Relaxed crystal structures

In2Te5 (C2/c), relaxed in r2SCAN+rVV10:
{"group": "C2/c", "cell": {"a": 16.639, "b": 4.333, "c": 41.329, "beta": 100}, "sites": [["In", "8f", 0.0068, 0.0285, 0.4441], ["In", "8f", 0.1357, 0.4711, 0.6112], ["In", "8f", 0.2028, 0.4279, 0.7789], ["Te", "4e", 0, 0.0924, 0.25], ["Te", "8f", 0.038, 0.0277, 0.1264], ["Te", "8f", 0.0572, 0.4605, 0.8012], ["Te", "8f", 0.0907, 0.4727, 0.5405], ["Te", "8f", 0.1708, 0.0057, 0.4691], ["Te", "8f", 0.1854, 0.4306, 0.7081], ["Te", "8f", 0.1856, 0.458, 0.9187], ["Te", "8f", 0.1984, 0.006, 0.3679]]}

Sb4Te3 (R-3m), relaxed in r2SCAN+rVV10:
{"group": "R-3m", "cell": {"a": 4.302, "c": 84.315}, "sites": [["Sb", "6c", 0, 0, 0.0319], ["Sb", "6c", 0, 0, 0.2507], ["Sb", "6c", 0, 0, 0.3195], ["Sb", "6c", 0, 0, 0.4626], ["Te", "6c", 0, 0, 0.1058], ["Te", "6c", 0, 0, 0.1841], ["Te", "6c", 0, 0, 0.3958]]}

SnTe3 (P4/mmm), relaxed in r2SCAN+rVV10:
{"group": "P4/mmm", "cell": {"a": 4.474, "c": 6.355}, "sites": [["Sn", "1a", 0, 0, 0], ["Te", "1b", 0, 0, 0.5], ["Te", "1c", 0.5, 0.5, 0], ["Te", "1d", 0.5, 0.5, 0.5]]}

InTe (I4/mcm), relaxed in HSEsol:
{"group": "I4/mcm", "cell": {"a": 8.385, "c": 7.1}, "sites": [["In", "4a", 0, 0, 0.25], ["In", "4b", 0, 0.5, 0.25], ["Te", "8h", 0.1826, 0.6826, 0]]}
